Relaxed structures from a DFT study of S on O's site next to interstitial H in SiO2 (P3221)

They can include metastable forms, forms that only their symmetry keeps from distorting, and reference structures, such as a clean host or a free molecule. Many lattices were held, and may come from another functional. Learned potentials proposed many of the starting structures, and made any amorphous part.

A supercell with the defect (1 H, 47 O, 1 S and 24 Si atoms, charge -1), relaxed in HSE06:
73
Lattice="0 -8.5203 -5.416 0 8.5203 -5.416 9.8384 0 -5.416" pbc="T T T"
O 7.878 0.575 -13.702
O 6.139 -1.274 -13.169
O 8.85 3.164 -13.189
Si 9.706 -4.288 -12.624
Si 9.741 4.297 -12.57
Si 7.045 -0.098 -12.525
O 8.741 -3.157 -12.003
O 8.764 5.411 -11.925
O 6.102 0.957 -11.751
O 3.217 -0.59 -11.491
O 8.07 -0.702 -11.433
O 5.749 3.586 -11.438
Si 3.721 -1.978 -10.853
Si 8.643 -2.068 -10.822
Si 8.629 6.523 -10.773
Si 6.201 2.208 -10.738
O 7.661 -5.979 -10.334
O 2.891 2.53 -10.312
O 5.185 -1.794 -10.209
O 7.698 2.406 -10.178
O 7.638 -2.594 -9.676
O 2.723 -2.47 -9.69
O 7.627 6.024 -9.605
S 0.297 1.292 -9.491
O 5.255 1.867 -9.485
Si 1.279 -2.262 -9.006
Si 6.194 -2.271 -9.042
Si 3.721 2.035 -9.026
Si 8.724 1.959 -9.016
Si 6.146 6.232 -9.01
Si 8.028 -6.36 -8.758
O 5.566 4.829 -8.473
O 0.789 -3.658 -8.375
O 3.246 0.624 -8.413
O 8.274 0.56 -8.359
O 5.669 -3.603 -8.335
H 6.718 -5.933 -8.21
O 3.962 -5.5 -7.88
O 6.3 -1.104 -7.942
O 8.779 3.095 -7.873
O 1.384 -1.186 -7.814
O 3.657 3.144 -7.847
Si 2.316 0 -7.253
Si 7.245 -0.002 -7.252
Si 4.65 4.269 -7.267
Si 4.813 -4.331 -7.187
O 1.565 -7.184 -6.812
O 6.314 1.197 -6.738
O 3.764 5.44 -6.613
O 3.836 -3.229 -6.523
O 1.448 1.12 -6.503
O 3.302 -0.666 -6.154
O 5.623 3.666 -6.14
O 0.814 -4.845 -6.038
O 8.057 -0.656 -6.029
O 0.851 3.677 -6.003
Si 6.215 2.286 -5.554
Si 1.378 -6.261 -5.472
Si 3.759 -2.029 -5.447
Si 1.342 2.274 -5.394
O 0.247 -1.79 -4.755
O 5.205 -1.755 -4.788
O 2.767 2.538 -4.71
O 0.245 6.739 -4.718
O 5.19 1.686 -4.467
O 2.732 -2.457 -4.282
O 0.328 1.749 -4.26
Si 3.836 1.952 -3.662
Si 1.294 -2.213 -3.606
O 3.391 0.526 -3.056
O 0.832 -3.556 -2.872
O 1.381 -1.041 -2.504
Si 2.382 0.056 -1.885

A supercell with the defect (1 H, 47 O, 1 S and 24 Si atoms, charge -1), relaxed in PBEsol:
73
Lattice="0 -8.5203 -5.416 0 8.5203 -5.416 9.8384 0 -5.416" pbc="T T T"
O 7.861 0.532 -13.746
O 6.114 -1.308 -13.141
O 8.868 3.091 -13.109
Si 9.69 -4.287 -12.622
Si 9.735 4.294 -12.56
Si 7.026 -0.102 -12.531
O 8.714 -3.132 -12.03
O 8.735 5.431 -11.96
O 6.067 0.974 -11.781
O 3.205 -0.554 -11.465
O 8.063 -0.664 -11.409
O 5.765 3.627 -11.424
Si 3.727 -1.96 -10.853
Si 8.651 -2.049 -10.825
Si 8.631 6.531 -10.774
Si 6.207 2.219 -10.746
O 7.699 -5.96 -10.352
O 2.906 2.537 -10.333
O 5.219 -1.772 -10.244
O 7.725 2.401 -10.205
O 2.758 -2.468 -9.654
O 7.672 -2.594 -9.648
O 7.652 6.005 -9.581
S 0.307 1.273 -9.471
O 5.275 1.867 -9.469
Si 1.285 -2.27 -9.004
Si 6.201 -2.273 -9.048
Si 8.733 1.946 -9.017
Si 3.722 2.025 -9.028
Si 6.149 6.215 -9.01
Si 8.049 -6.378 -8.761
O 5.551 4.796 -8.497
O 0.788 -3.686 -8.393
O 5.656 -3.631 -8.38
O 8.281 0.524 -8.381
O 3.249 0.589 -8.437
H 6.724 -5.926 -8.216
O 6.271 -1.119 -7.914
O 8.75 3.078 -7.852
O 3.953 -5.535 -7.845
O 1.348 -1.194 -7.79
O 3.629 3.123 -7.823
Si 2.296 0.01 -7.255
Si 7.235 0.001 -7.251
Si 4.63 4.268 -7.263
Si 4.809 -4.331 -7.193
O 1.531 -7.164 -6.837
O 6.306 1.231 -6.768
O 3.731 5.461 -6.634
O 3.818 -3.211 -6.55
O 1.429 1.163 -6.53
O 3.283 -0.636 -6.127
O 5.608 3.697 -6.105
O 0.798 -4.818 -6.007
O 8.047 -0.623 -5.997
O 0.868 3.741 -5.959
Si 1.37 -6.255 -5.467
Si 6.228 2.303 -5.55
Si 3.764 -2.018 -5.447
Si 1.358 2.306 -5.389
O 0.282 -1.772 -4.789
O 5.235 -1.745 -4.813
O 2.81 2.562 -4.732
O 0.274 6.743 -4.75
O 5.226 1.656 -4.447
O 2.763 -2.474 -4.252
O 0.365 1.753 -4.234
Si 3.849 1.934 -3.66
Si 1.298 -2.229 -3.607
O 3.371 0.493 -3.083
O 0.81 -3.598 -2.913
O 1.349 -1.07 -2.472
Si 2.358 0.056 -1.884

A supercell with the defect (1 H, 47 O, 1 S and 24 Si atoms, charge -1), relaxed in RPBE:
73
Lattice="0 -8.5203 -5.416 0 8.5203 -5.416 9.8384 0 -5.416" pbc="T T T"
O 7.851 0.518 -13.769
O 6.111 -1.32 -13.134
O 8.882 3.063 -13.083
Si 9.675 -4.284 -12.619
Si 9.737 4.292 -12.562
Si 7.023 -0.099 -12.537
O 8.697 -3.115 -12.043
O 8.722 5.434 -11.98
O 6.051 0.982 -11.797
O 8.074 -0.635 -11.406
O 3.188 -0.543 -11.443
O 5.762 3.645 -11.424
Si 3.729 -1.956 -10.847
Si 8.658 -2.031 -10.829
Si 6.204 2.227 -10.753
Si 8.641 6.527 -10.778
O 7.711 -5.937 -10.36
O 5.231 -1.753 -10.251
O 2.905 2.551 -10.332
O 7.729 2.412 -10.218
O 7.688 -2.584 -9.638
O 2.781 -2.489 -9.634
O 7.672 5.986 -9.574
S 0.306 1.265 -9.483
O 5.278 1.859 -9.469
Si 1.295 -2.286 -9
Si 6.205 -2.271 -9.047
Si 8.727 1.945 -9.017
Si 3.721 2.021 -9.027
Si 6.16 6.203 -9.009
Si 8.061 -6.381 -8.766
O 5.559 4.778 -8.5
O 0.792 -3.709 -8.397
O 5.652 -3.642 -8.401
O 8.277 0.511 -8.389
O 3.249 0.576 -8.441
H 6.754 -5.921 -8.226
O 6.256 -1.128 -7.892
O 3.935 -5.536 -7.84
O 1.342 -1.209 -7.779
O 3.619 3.117 -7.812
O 8.725 3.077 -7.843
Si 4.626 4.269 -7.259
Si 4.797 -4.323 -7.2
Si 2.289 0.007 -7.25
Si 7.232 0 -7.244
O 1.514 -7.154 -6.847
O 6.298 1.237 -6.77
O 3.799 -3.196 -6.566
O 3.721 5.472 -6.643
O 1.405 1.164 -6.538
O 3.285 -0.615 -6.107
O 5.602 3.712 -6.085
O 0.784 -4.799 -5.99
O 8.055 -0.613 -5.984
O 0.88 3.762 -5.95
Si 1.364 -6.245 -5.468
Si 6.231 2.309 -5.543
Si 3.77 -2.011 -5.444
Si 1.357 2.31 -5.391
O 0.302 -1.757 -4.807
O 5.254 -1.747 -4.823
O 0.297 6.73 -4.765
O 2.821 2.558 -4.746
O 5.238 1.642 -4.434
O 2.779 -2.479 -4.237
O 0.369 1.753 -4.225
Si 3.849 1.926 -3.659
Si 1.3 -2.232 -3.61
O 3.367 0.479 -3.081
O 0.805 -3.616 -2.937
O 1.329 -1.08 -2.457
Si 2.344 0.055 -1.878

A supercell with the defect (1 H, 47 O, 1 S and 24 Si atoms, charge -1), relaxed in r2SCAN:
73
Lattice="0 -8.5203 -5.416 0 8.5203 -5.416 9.8384 0 -5.416" pbc="T T T"
O 7.85 0.566 -13.724
O 6.125 -1.295 -13.152
O 8.842 3.137 -13.145
Si 9.699 -4.285 -12.629
Si 9.734 4.3 -12.565
Si 7.029 -0.101 -12.526
O 8.727 -3.144 -12.021
O 8.752 5.427 -11.936
O 6.081 0.963 -11.76
O 3.204 -0.572 -11.48
O 8.068 -0.683 -11.426
O 5.76 3.604 -11.423
Si 3.724 -1.969 -10.856
Si 8.65 -2.057 -10.828
Si 8.631 6.532 -10.766
Si 6.208 2.21 -10.736
O 7.662 -5.955 -10.334
O 2.909 2.525 -10.329
O 5.206 -1.794 -10.233
O 7.718 2.391 -10.189
O 7.659 -2.59 -9.663
O 2.745 -2.467 -9.671
O 7.646 6.015 -9.582
S 0.305 1.304 -9.49
O 5.271 1.866 -9.469
Si 1.286 -2.263 -9.006
Si 6.2 -2.275 -9.047
Si 8.739 1.943 -9.014
Si 3.725 2.022 -9.029
Si 6.15 6.218 -9.004
Si 8.018 -6.356 -8.753
O 5.554 4.809 -8.482
O 0.783 -3.67 -8.395
O 8.285 0.532 -8.369
O 3.251 0.599 -8.428
O 5.664 -3.614 -8.35
H 6.709 -5.924 -8.208
O 3.971 -5.525 -7.86
O 6.284 -1.111 -7.934
O 8.774 3.076 -7.86
O 1.373 -1.193 -7.799
O 3.635 3.129 -7.84
Si 2.316 0 -7.251
Si 7.239 -0.003 -7.254
Si 4.627 4.267 -7.268
Si 4.814 -4.334 -7.182
O 1.548 -7.166 -6.83
O 6.319 1.221 -6.761
O 3.738 5.453 -6.63
O 3.827 -3.226 -6.53
O 1.455 1.142 -6.516
O 3.301 -0.655 -6.138
O 5.595 3.678 -6.12
O 0.817 -4.819 -6.031
O 8.04 -0.642 -6.007
O 0.857 3.704 -5.987
Si 6.213 2.295 -5.556
Si 1.38 -6.246 -5.476
Si 3.766 -2.027 -5.441
Si 1.358 2.291 -5.392
O 0.269 -1.782 -4.781
O 5.227 -1.76 -4.8
O 2.794 2.556 -4.718
O 0.263 6.746 -4.734
O 5.205 1.658 -4.464
O 2.75 -2.461 -4.259
O 0.355 1.748 -4.249
Si 3.846 1.939 -3.661
Si 1.294 -2.219 -3.608
O 3.373 0.508 -3.073
O 0.811 -3.574 -2.897
O 1.357 -1.055 -2.487
Si 2.362 0.058 -1.886
